Relaxed structures from a DFT study of Fe at the Σ9 (114)[1-10] symmetric tilt grain boundary in bcc Mo

They can include metastable forms and reference structures, such as a clean host or a free molecule. Learned potentials proposed many of the starting structures, and made any amorphous part.

A periodic cell (1 Fe and 143 Mo atoms, net moment 3 μB), relaxed in r2SCAN with the first 20 atoms held:
144
Lattice="8.9117 0 0 0 9.4523 0 0 0 27.2938" pbc="T T T"
Mo 1.114 3.699 0.082
Mo 5.57 3.699 0.082
Mo 3.342 8.425 0.082
Mo 7.798 8.425 0.082
Mo 1.114 1.07 0.304
Mo 5.57 1.07 0.304
Mo 3.342 5.796 0.304
Mo 7.798 5.796 0.304
Mo 3.342 3.192 1.466
Mo 7.798 3.192 1.466
Mo 1.114 7.918 1.466
Mo 5.57 7.918 1.466
Mo 3.342 0.528 25.355
Mo 7.798 0.528 25.355
Mo 1.114 5.255 25.355
Mo 5.57 5.255 25.355
Mo 3.342 3.078 26.033
Mo 7.798 3.078 26.033
Mo 1.114 7.804 26.033
Mo 5.57 7.804 26.033
Mo 3.342 0.625 2.09
Mo 7.798 0.625 2.09
Mo 1.114 5.351 2.09
Mo 5.57 5.352 2.09
Mo 1.115 2.662 2.864
Mo 5.571 2.661 2.863
Mo 3.343 7.388 2.863
Mo 7.799 7.388 2.863
Mo 1.115 0.061 3.559
Mo 5.571 0.06 3.56
Mo 3.343 4.787 3.559
Mo 7.799 4.787 3.559
Mo 3.342 2.13 4.353
Mo 7.798 2.13 4.353
Mo 1.114 6.857 4.353
Mo 5.57 6.856 4.352
Mo 1.115 4.254 5.051
Mo 5.571 4.254 5.052
Mo 3.343 8.981 5.053
Mo 7.799 8.981 5.053
Mo 1.115 1.622 5.819
Mo 5.571 1.624 5.818
Mo 3.343 6.349 5.817
Mo 7.798 6.35 5.817
Mo 3.342 3.734 6.53
Mo 7.799 3.734 6.53
Mo 1.114 8.46 6.531
Mo 5.57 8.46 6.532
Mo 3.342 1.088 7.326
Mo 7.797 1.088 7.326
Mo 1.114 5.816 7.324
Mo 5.57 5.816 7.326
Mo 1.113 3.202 8.026
Mo 5.569 3.203 8.031
Mo 3.34 7.93 8.031
Mo 7.799 7.929 8.031
Mo 1.113 0.576 8.79
Mo 5.569 0.574 8.786
Mo 3.341 5.301 8.784
Mo 7.797 5.302 8.784
Mo 3.343 2.696 9.5
Mo 7.797 2.696 9.5
Mo 1.114 7.422 9.503
Mo 5.57 7.421 9.505
Mo 3.341 0.032 10.293
Mo 7.798 0.032 10.294
Mo 1.114 4.76 10.285
Mo 5.57 4.761 10.297
Mo 1.114 2.157 11
Mo 5.57 2.157 10.998
Mo 3.341 6.886 10.995
Mo 7.8 6.886 10.996
Mo 3.344 4.191 11.709
Mo 7.796 4.191 11.71
Mo 1.115 8.911 11.73
Mo 5.57 8.916 11.717
Mo 3.344 1.637 12.386
Mo 7.798 1.637 12.386
Mo 1.115 6.349 12.385
Mo 5.57 6.365 12.388
Mo 1.115 1.01 13.735
Mo 5.571 1.014 13.73
Mo 3.338 5.747 13.739
Mo 7.805 5.746 13.739
Fe 1.111 3.677 13.77
Mo 5.567 3.64 13.91
Mo 3.328 8.379 13.905
Mo 7.805 8.379 13.906
Mo 3.336 1.558 15.109
Mo 7.802 1.557 15.109
Mo 1.114 6.265 15.124
Mo 5.569 6.281 15.103
Mo 1.112 8.83 15.729
Mo 5.568 8.838 15.741
Mo 3.341 4.117 15.759
Mo 7.796 4.117 15.759
Mo 1.113 2.08 16.501
Mo 5.568 2.068 16.501
Mo 3.34 6.795 16.514
Mo 7.797 6.795 16.514
Mo 1.112 4.671 17.217
Mo 5.569 4.669 17.193
Mo 3.34 9.396 17.197
Mo 7.796 9.396 17.197
Mo 3.344 2.604 18
Mo 7.795 2.604 18.001
Mo 1.113 7.33 17.998
Mo 5.569 7.328 17.994
Mo 1.113 0.48 18.694
Mo 5.569 0.477 18.698
Mo 3.34 5.205 18.709
Mo 7.798 5.205 18.708
Mo 1.113 3.102 19.467
Mo 5.57 3.103 19.46
Mo 3.339 7.832 19.464
Mo 7.799 7.832 19.463
Mo 3.342 0.991 20.173
Mo 7.797 0.991 20.173
Mo 1.113 5.719 20.176
Mo 5.569 5.718 20.171
Mo 3.342 3.636 20.973
Mo 7.798 3.636 20.973
Mo 1.114 8.361 20.971
Mo 5.57 8.363 20.969
Mo 1.114 1.52 21.675
Mo 5.569 1.522 21.676
Mo 3.343 6.249 21.68
Mo 7.796 6.249 21.68
Mo 1.114 4.145 22.431
Mo 5.57 4.144 22.43
Mo 3.342 8.872 22.43
Mo 7.798 8.872 22.43
Mo 3.341 2.023 23.147
Mo 7.798 2.023 23.147
Mo 5.57 6.75 23.147
Mo 1.114 6.75 23.147
Mo 3.343 4.683 23.939
Mo 7.798 4.683 23.938
Mo 1.115 9.41 23.938
Mo 5.57 9.409 23.936
Mo 1.115 2.559 24.647
Mo 5.571 2.558 24.648
Mo 3.343 7.285 24.649
Mo 7.799 7.285 24.649

A slab (1 Fe and 143 Mo atoms, net moment 3 μB), relaxed in r2SCAN with the first 20 atoms held:
144
Lattice="8.9117 0 0 0 9.4523 0 0 0 38.85" pbc="T T F"
Mo 3.34 0.533 18.124
Mo 7.796 0.533 18.124
Mo 1.112 5.259 18.124
Mo 5.568 5.259 18.124
Mo 3.34 3.082 18.81
Mo 7.796 3.082 18.81
Mo 1.112 7.808 18.81
Mo 5.568 7.808 18.81
Mo 1.112 3.729 20.151
Mo 5.568 3.729 20.151
Mo 3.34 8.455 20.151
Mo 7.796 8.455 20.151
Mo 1.112 1.107 20.379
Mo 5.568 1.107 20.379
Mo 3.34 5.833 20.379
Mo 7.796 5.833 20.379
Mo 3.34 3.213 21.536
Mo 7.796 3.213 21.536
Mo 1.112 7.939 21.536
Mo 5.568 7.939 21.536
Mo 5.567 1.06 6.486
Mo 3.338 5.784 6.505
Mo 7.798 5.782 6.505
Fe 1.111 0.961 6.562
Mo 5.567 3.515 7.137
Mo 3.314 8.263 7.144
Mo 7.819 8.263 7.144
Mo 1.11 3.538 7.169
Mo 3.377 1.489 7.776
Mo 7.755 1.488 7.775
Mo 1.111 6.207 7.763
Mo 5.566 6.237 7.758
Mo 5.567 8.853 8.45
Mo 3.333 4.143 8.452
Mo 7.802 4.144 8.452
Mo 1.111 8.819 8.492
Mo 1.111 2.07 9.244
Mo 5.567 2.074 9.284
Mo 3.343 6.8 9.291
Mo 7.791 6.8 9.291
Mo 1.111 4.687 10.012
Mo 5.566 4.68 10.001
Mo 3.34 9.414 10.006
Mo 7.792 9.414 10.005
Mo 5.567 7.293 10.75
Mo 3.334 2.57 10.752
Mo 7.8 2.57 10.752
Mo 1.111 7.29 10.755
Mo 1.111 0.453 11.47
Mo 5.567 0.456 11.471
Mo 3.339 5.179 11.475
Mo 7.795 5.179 11.475
Mo 1.111 3.082 12.235
Mo 5.567 3.086 12.242
Mo 3.338 7.816 12.249
Mo 7.796 7.816 12.248
Mo 3.34 0.99 12.962
Mo 7.794 0.99 12.962
Mo 1.111 5.715 12.968
Mo 5.567 5.717 12.96
Mo 3.341 3.627 13.727
Mo 7.794 3.627 13.727
Mo 1.111 8.351 13.722
Mo 5.567 8.355 13.726
Mo 1.112 1.516 14.447
Mo 5.567 1.515 14.448
Mo 3.34 6.241 14.448
Mo 7.795 6.241 14.448
Mo 1.112 4.139 15.2
Mo 5.568 4.139 15.2
Mo 3.34 8.867 15.206
Mo 7.796 8.866 15.205
Mo 3.34 2.02 15.925
Mo 7.797 2.019 15.926
Mo 1.113 6.745 15.929
Mo 5.568 6.744 15.927
Mo 3.34 4.675 16.705
Mo 7.798 4.676 16.705
Mo 1.113 9.402 16.702
Mo 5.569 9.402 16.703
Mo 1.113 2.555 17.425
Mo 5.569 2.556 17.424
Mo 3.341 7.282 17.424
Mo 7.798 7.282 17.424
Mo 3.34 0.647 22.167
Mo 7.796 0.647 22.167
Mo 1.112 5.373 22.167
Mo 5.568 5.373 22.167
Mo 1.113 2.684 22.932
Mo 5.569 2.684 22.932
Mo 3.341 7.41 22.931
Mo 7.797 7.41 22.932
Mo 1.113 0.083 23.63
Mo 5.569 0.083 23.63
Mo 3.341 4.809 23.63
Mo 7.796 4.809 23.63
Mo 3.339 2.154 24.424
Mo 7.795 2.154 24.424
Mo 1.111 6.881 24.424
Mo 5.567 6.881 24.424
Mo 1.111 4.278 25.135
Mo 5.567 4.278 25.135
Mo 3.339 9.004 25.135
Mo 7.795 9.004 25.135
Mo 1.111 1.646 25.885
Mo 5.567 1.646 25.885
Mo 3.339 6.372 25.885
Mo 7.795 6.372 25.885
Mo 3.339 3.756 26.597
Mo 7.795 3.756 26.597
Mo 1.111 8.482 26.597
Mo 5.567 8.482 26.597
Mo 3.339 1.113 27.388
Mo 7.795 1.113 27.388
Mo 1.111 5.84 27.388
Mo 5.567 5.84 27.388
Mo 1.111 3.229 28.105
Mo 5.566 3.229 28.105
Mo 3.338 7.956 28.105
Mo 7.794 7.956 28.105
Mo 1.11 0.617 28.848
Mo 5.566 0.617 28.848
Mo 3.338 5.343 28.848
Mo 7.793 5.343 28.848
Mo 3.339 2.735 29.562
Mo 7.795 2.735 29.562
Mo 1.111 7.461 29.562
Mo 5.567 7.461 29.562
Mo 3.339 0.069 30.402
Mo 7.795 0.069 30.402
Mo 1.111 4.795 30.402
Mo 5.567 4.795 30.402
Mo 1.111 2.155 31.094
Mo 5.566 2.155 31.094
Mo 3.338 6.881 31.094
Mo 7.794 6.881 31.094
Mo 3.337 4.172 31.713
Mo 7.793 4.172 31.713
Mo 1.109 8.898 31.713
Mo 5.565 8.898 31.713
Mo 3.338 1.714 32.356
Mo 7.794 1.714 32.356
Mo 1.111 6.44 32.356
Mo 5.566 6.44 32.356

A slab (1 Fe and 144 Mo atoms, net moment 2.8 μB), relaxed in r2SCAN with the first 20 atoms held:
145
Lattice="8.9117 0 0 0 9.4523 0 0 0 38.85" pbc="T T F"
Mo 3.34 0.533 18.124
Mo 7.796 0.533 18.124
Mo 1.112 5.259 18.124
Mo 5.568 5.259 18.124
Mo 3.34 3.082 18.81
Mo 7.796 3.082 18.81
Mo 1.112 7.808 18.81
Mo 5.568 7.808 18.81
Mo 1.112 3.729 20.151
Mo 5.568 3.729 20.151
Mo 3.34 8.455 20.151
Mo 7.796 8.455 20.151
Mo 1.112 1.107 20.379
Mo 5.568 1.107 20.379
Mo 3.34 5.833 20.379
Mo 7.796 5.833 20.379
Mo 3.34 3.213 21.536
Mo 7.796 3.213 21.536
Mo 1.112 7.939 21.536
Mo 5.568 7.939 21.536
Fe 3.339 3.05 5.804
Mo 1.116 1.132 6.467
Mo 5.562 1.133 6.466
Mo 3.339 5.659 6.482
Mo 7.795 5.694 6.498
Mo 1.12 3.544 7.089
Mo 5.558 3.544 7.087
Mo 7.794 8.239 7.142
Mo 3.337 8.245 7.156
Mo 7.794 1.509 7.735
Mo 3.339 1.472 7.768
Mo 1.107 6.209 7.76
Mo 5.569 6.209 7.76
Mo 1.105 8.855 8.447
Mo 5.574 8.855 8.448
Mo 3.339 4.153 8.491
Mo 7.795 4.152 8.482
Mo 1.107 2.07 9.293
Mo 5.571 2.07 9.293
Mo 3.338 6.807 9.262
Mo 7.794 6.805 9.273
Mo 1.104 4.682 10.004
Mo 5.572 4.682 10.004
Mo 3.339 9.399 10.027
Mo 7.794 9.407 9.996
Mo 7.795 2.565 10.745
Mo 1.107 7.298 10.744
Mo 5.571 7.298 10.743
Mo 3.339 2.561 10.752
Mo 1.107 0.453 11.467
Mo 5.571 0.453 11.467
Mo 3.339 5.183 11.481
Mo 7.795 5.184 11.486
Mo 3.339 7.817 12.237
Mo 7.795 7.815 12.242
Mo 1.112 3.087 12.251
Mo 5.566 3.087 12.251
Mo 3.339 0.994 12.965
Mo 7.795 0.991 12.957
Mo 1.111 5.715 12.96
Mo 5.566 5.715 12.96
Mo 3.339 3.627 13.727
Mo 7.795 3.627 13.726
Mo 1.113 8.354 13.723
Mo 5.566 8.354 13.723
Mo 1.112 1.516 14.444
Mo 5.567 1.516 14.444
Mo 3.34 6.243 14.453
Mo 7.795 6.244 14.453
Mo 1.112 4.141 15.205
Mo 5.569 4.141 15.205
Mo 3.34 8.865 15.203
Mo 7.796 8.866 15.203
Mo 3.341 2.018 15.928
Mo 7.796 2.018 15.927
Mo 1.112 6.746 15.925
Mo 5.569 6.746 15.925
Mo 3.341 4.677 16.701
Mo 7.797 4.676 16.702
Mo 1.113 9.401 16.704
Mo 5.569 9.401 16.704
Mo 1.113 2.557 17.422
Mo 5.569 2.557 17.423
Mo 3.341 7.282 17.427
Mo 7.797 7.282 17.427
Mo 3.34 0.647 22.167
Mo 7.796 0.647 22.167
Mo 1.112 5.373 22.167
Mo 5.568 5.373 22.167
Mo 1.113 2.684 22.931
Mo 5.569 2.684 22.931
Mo 3.341 7.41 22.932
Mo 7.797 7.41 22.932
Mo 1.113 0.084 23.63
Mo 5.569 0.084 23.63
Mo 3.341 4.81 23.63
Mo 7.796 4.81 23.63
Mo 3.339 2.155 24.424
Mo 7.795 2.155 24.424
Mo 1.111 6.881 24.423
Mo 5.567 6.881 24.424
Mo 1.111 4.278 25.135
Mo 5.567 4.278 25.135
Mo 3.339 9.004 25.135
Mo 7.795 9.004 25.135
Mo 1.111 1.647 25.885
Mo 5.567 1.647 25.885
Mo 3.339 6.373 25.885
Mo 7.795 6.373 25.885
Mo 3.339 3.756 26.596
Mo 7.795 3.756 26.596
Mo 1.111 8.482 26.596
Mo 5.567 8.482 26.596
Mo 3.339 1.114 27.388
Mo 7.795 1.114 27.388
Mo 1.111 5.84 27.388
Mo 5.567 5.84 27.388
Mo 1.11 3.23 28.105
Mo 5.566 3.23 28.105
Mo 3.338 7.956 28.105
Mo 7.794 7.956 28.105
Mo 1.109 0.617 28.848
Mo 5.565 0.617 28.848
Mo 3.337 5.343 28.848
Mo 7.793 5.343 28.848
Mo 3.339 2.736 29.562
Mo 7.795 2.736 29.562
Mo 1.111 7.462 29.562
Mo 5.567 7.462 29.562
Mo 3.338 0.07 30.402
Mo 7.794 0.07 30.402
Mo 1.111 4.796 30.402
Mo 5.566 4.796 30.402
Mo 1.11 2.155 31.094
Mo 5.566 2.155 31.094
Mo 3.338 6.881 31.094
Mo 7.794 6.881 31.094
Mo 3.337 4.173 31.713
Mo 7.793 4.173 31.713
Mo 1.109 8.899 31.713
Mo 5.565 8.899 31.713
Mo 3.338 1.714 32.356
Mo 7.794 1.714 32.356
Mo 1.111 6.44 32.356
Mo 5.567 6.44 32.356

A slab (1 Fe and 143 Mo atoms, net moment 2.9 μB), relaxed in r2SCAN with the first 20 atoms held:
144
Lattice="8.9117 0 0 0 9.4523 0 0 0 38.85" pbc="T T F"
Mo 3.34 0.533 18.124
Mo 7.796 0.533 18.124
Mo 1.112 5.259 18.124
Mo 5.568 5.259 18.124
Mo 3.34 3.082 18.81
Mo 7.796 3.082 18.81
Mo 1.112 7.808 18.81
Mo 5.568 7.808 18.81
Mo 1.112 3.729 20.151
Mo 5.568 3.729 20.151
Mo 3.34 8.455 20.151
Mo 7.796 8.455 20.151
Mo 1.112 1.107 20.379
Mo 5.568 1.107 20.379
Mo 3.34 5.833 20.379
Mo 7.796 5.833 20.379
Mo 3.34 3.213 21.536
Mo 7.796 3.213 21.536
Mo 1.112 7.939 21.536
Mo 5.568 7.939 21.536
Mo 1.112 1.049 6.496
Mo 5.567 1.049 6.496
Mo 3.34 5.775 6.496
Mo 7.795 5.775 6.496
Mo 1.11 3.508 7.136
Mo 5.566 3.508 7.136
Mo 3.338 8.234 7.136
Mo 7.794 8.234 7.136
Mo 3.338 1.495 7.759
Mo 7.794 1.495 7.759
Mo 1.11 6.221 7.759
Mo 5.566 6.221 7.759
Mo 3.339 4.136 8.453
Mo 7.795 4.136 8.453
Mo 1.111 8.862 8.453
Mo 5.567 8.862 8.453
Mo 1.111 2.075 9.286
Mo 5.567 2.075 9.286
Mo 3.339 6.801 9.286
Mo 7.795 6.801 9.287
Mo 1.11 4.682 10.005
Mo 5.566 4.682 10.005
Mo 3.338 9.408 10.005
Mo 7.794 9.408 10.005
Mo 3.339 2.569 10.749
Mo 7.795 2.569 10.749
Mo 1.111 7.295 10.749
Mo 5.567 7.295 10.749
Mo 1.111 0.455 11.473
Mo 5.567 0.455 11.473
Mo 3.339 5.181 11.473
Mo 7.795 5.181 11.473
Mo 1.111 3.088 12.248
Mo 5.567 3.088 12.247
Mo 3.339 7.814 12.247
Mo 7.795 7.814 12.248
Mo 3.339 0.99 12.961
Mo 7.795 0.99 12.961
Mo 1.111 5.716 12.961
Mo 5.567 5.716 12.961
Mo 3.339 3.627 13.724
Mo 7.795 3.627 13.724
Mo 1.111 8.354 13.724
Mo 5.567 8.354 13.724
Mo 1.112 1.516 14.447
Mo 5.568 1.516 14.447
Mo 3.34 6.242 14.447
Mo 7.795 6.242 14.448
Mo 1.112 4.14 15.204
Mo 5.568 4.14 15.204
Mo 3.34 8.866 15.204
Mo 7.796 8.866 15.204
Mo 3.341 2.019 15.926
Mo 7.796 2.019 15.926
Mo 1.113 6.745 15.926
Mo 5.569 6.745 15.926
Mo 3.341 4.676 16.703
Mo 7.797 4.676 16.703
Mo 1.113 9.402 16.703
Mo 5.569 9.402 16.703
Mo 1.113 2.556 17.424
Mo 5.569 2.556 17.424
Mo 3.341 7.282 17.424
Mo 7.797 7.282 17.425
Mo 3.34 0.647 22.168
Mo 7.796 0.649 22.165
Mo 1.113 5.374 22.166
Mo 5.567 5.374 22.166
Mo 1.113 2.685 22.931
Mo 5.569 2.685 22.932
Mo 3.341 7.41 22.934
Mo 7.797 7.411 22.936
Mo 1.113 0.086 23.628
Mo 5.567 0.086 23.628
Mo 3.341 4.81 23.632
Mo 7.797 4.811 23.628
Mo 3.339 2.157 24.423
Mo 7.795 2.157 24.425
Mo 1.112 6.882 24.423
Mo 5.567 6.883 24.422
Mo 1.11 4.282 25.134
Mo 5.569 4.282 25.134
Mo 3.339 9.006 25.137
Mo 7.795 9.005 25.13
Mo 1.111 1.652 25.886
Mo 5.567 1.651 25.886
Mo 3.339 6.375 25.891
Mo 7.795 6.375 25.896
Mo 3.339 3.759 26.606
Mo 7.795 3.76 26.596
Mo 1.112 8.485 26.592
Mo 5.567 8.485 26.592
Mo 3.339 1.117 27.385
Mo 7.795 1.114 27.381
Mo 1.112 5.84 27.389
Mo 5.565 5.841 27.388
Mo 1.109 3.235 28.103
Mo 5.568 3.236 28.103
Mo 3.338 7.958 28.111
Mo 7.794 7.951 28.093
Mo 1.113 0.625 28.847
Mo 5.562 0.625 28.847
Mo 3.337 5.348 28.854
Mo 7.793 5.331 28.872
Mo 3.338 2.735 29.573
Mo 7.794 2.741 29.56
Mo 1.11 7.463 29.558
Mo 5.567 7.463 29.558
Mo 3.338 0.084 30.403
Mo 7.794 0.064 30.37
Mo 1.126 4.82 30.394
Mo 5.55 4.819 30.394
Mo 1.072 2.164 31.087
Mo 5.604 2.163 31.087
Mo 3.338 6.892 31.113
Mo 7.794 6.878 31.089
Mo 3.338 4.146 31.699
Fe 7.794 4.179 31.666
Mo 1.099 8.915 31.713
Mo 5.576 8.916 31.713
Mo 7.795 1.535 32.327
Mo 3.339 1.707 32.349
Mo 1.097 6.441 32.348
Mo 5.579 6.441 32.349
